Relaxed point defects in BaZrB2O6 (R-3c)

Each is one defect in a periodic cell, named by the atoms that it adds and removes. Nearby atoms may have rearranged, and its site needn't be the most stable one. Unless it was free, the lattice is the bulk crystal's, which may come from another functional.

One O vacancy (B32Ba16O95Zr16, charge +2), loosely relaxed in r2SCAN:
159
Lattice="-10.3476 -8.9613 0 10.3476 -8.9613 0 2.5869 -7.4677 11.3428" pbc="T T T"
Zr 0.096 -9.103 0.032
Zr -10.342 -8.959 0
Zr 5.179 -8.972 0.003
Zr -5.33 -9.008 0.184
O -1.377 -6.032 0.507
B 0.009 -6.131 0.946
O -3.781 -9.938 1.107
O 0.739 -5.007 1.072
B -0.011 -14.944 1.224
O 3.894 -14.625 1.191
O -1.315 -14.514 1.245
O -4.23 -14.033 1.196
O 2.988 -11.871 1.222
B -2.518 -10.486 1.217
B 2.672 -10.539 1.224
B 7.787 -10.48 1.211
O 1.348 -10.161 1.243
O 6.467 -10.127 1.194
O 8.775 -9.54 1.237
O 0.427 -7.381 1.216
O -4.736 -7.307 1.182
B -5.124 -5.979 1.166
B 5.106 -6.001 1.188
O 3.79 -5.59 1.175
O -4.161 -4.993 1.186
O 0.27 -16.287 1.266
O 1.022 -14.036 1.253
O -7.558 -11.85 1.298
O -2.37 -11.84 1.265
O 8.126 -11.834 1.254
B -7.836 -10.519 1.3
O -9.098 -10.035 1.305
O -1.435 -9.658 1.349
O 3.647 -9.583 1.28
O 5.42 -7.337 1.269
O -6.77 -9.605 1.375
Ba -2.587 -16.436 2.861
Ba 2.506 -16.382 2.947
Ba -5.14 -12.016 2.855
Ba -0.006 -11.987 2.873
Ba 5.179 -11.958 2.898
Ba -2.574 -7.567 2.913
Ba 2.648 -7.512 2.876
Ba 0.032 -2.965 2.925
O -1.491 -5.37 4.229
O -4.113 -9.875 4.346
O 1.056 -18.82 4.44
O -1.28 -18.39 4.399
O 5.471 -16.593 4.41
O 3.643 -14.334 4.406
O -3.875 -13.885 4.423
O 6.515 -13.936 4.385
B 7.8 -13.461 4.384
O -7.454 -12.106 4.421
O -2.286 -12.124 4.439
O 2.829 -12.107 4.407
O 8.036 -12.113 4.447
O 1.056 -9.864 4.372
O 6.241 -9.873 4.402
O -6.45 -9.407 4.434
O -1.272 -9.419 4.433
O 3.915 -9.428 4.412
B -5.152 -8.977 4.426
B 0.023 -8.967 4.417
B 5.208 -8.974 4.446
O 0.276 -7.622 4.364
O 5.463 -7.63 4.443
O 3.658 -5.391 4.401
O 1.329 -4.931 4.37
B 2.625 -4.49 4.425
B 0.009 -17.936 4.481
O 0.259 -16.59 4.526
O -1.561 -14.39 4.508
O 1.304 -13.929 4.489
B -2.572 -13.464 4.483
B 2.591 -13.453 4.461
Zr 5.209 -14.94 5.649
Zr 2.593 -10.447 5.639
Zr 0.01 -5.968 5.596
Zr 2.615 -19.431 5.671
Zr -5.157 -14.947 5.679
Zr -2.575 -10.46 5.662
Zr 7.778 -10.454 5.671
Zr -0.006 -14.942 5.763
O 10.036 -13.29 6.83
O -1.288 -7.034 6.818
B 0.003 -20.918 6.857
O 1.311 -20.504 6.903
O -0.998 -19.981 6.911
O 4.142 -20.023 6.941
O -2.819 -17.766 6.915
O 2.353 -17.786 6.93
B 2.599 -16.437 6.916
B 7.757 -16.424 6.856
O 3.889 -15.971 6.895
O -3.609 -15.53 6.944
O 6.742 -15.505 6.928
O -5.423 -13.301 6.923
O 4.946 -13.284 6.879
B -5.169 -11.957 6.893
B 0.011 -11.927 6.904
B 5.194 -11.935 6.877
O -3.878 -11.501 6.892
O 1.304 -11.478 6.899
O 6.481 -11.472 6.944
O 4.141 -11.057 6.899
O -1.028 -11.035 6.923
O -2.875 -8.804 6.885
O 2.326 -8.795 6.878
B 2.593 -7.45 6.869
O 3.889 -7.01 6.945
O 1.556 -6.55 6.866
B -2.568 -16.421 6.955
O 1.556 -15.551 7.01
O -0.236 -13.274 6.973
O -1.278 -15.96 7.097
Ba -2.593 -13.41 8.433
Ba 2.656 -13.401 8.357
Ba 0.021 -8.906 8.406
Ba 2.616 -22.403 8.479
Ba 0.053 -17.987 8.455
Ba 5.147 -17.933 8.458
Ba 7.762 -13.416 8.496
Ba 5.178 -8.992 8.46
O 6.715 -20.355 10.04
O 1.483 -11.335 9.986
O 3.833 -10.907 10.029
O -1.345 -10.79 9.994
O 1.537 -20.353 10.094
O -1.313 -19.864 10.065
O 3.875 -19.898 10.106
B 2.578 -19.467 10.115
B -2.579 -19.357 10.13
B 7.663 -19.378 10.065
O 2.31 -18.111 10.063
O 7.356 -18.054 10.085
O -2.764 -17.98 10.108
O 4.178 -15.888 10.11
O 9.364 -15.902 10.111
O -3.752 -15.341 10.143
O 6.492 -15.317 10.135
O 11.685 -15.348 10.087
B 10.364 -14.96 10.121
B 5.177 -14.941 10.133
O -5.432 -13.652 10.075
O 4.846 -13.602 10.076
O 10.047 -13.625 10.089
O 6.672 -11.226 10.137
B 2.538 -10.45 10.064
O 2.287 -9.104 10.097
O -6.065 -15.944 10.194
B -5.096 -14.974 10.153
O -0.412 -13.638 10.189
O 1.222 -15.411 10.336
B 0.624 -14.293 10.745
Zr -0.127 -11.763 11.222
Zr 5.185 -20.965 11.333
Zr -0.034 -20.948 11.335
Zr 5.104 -11.949 11.306
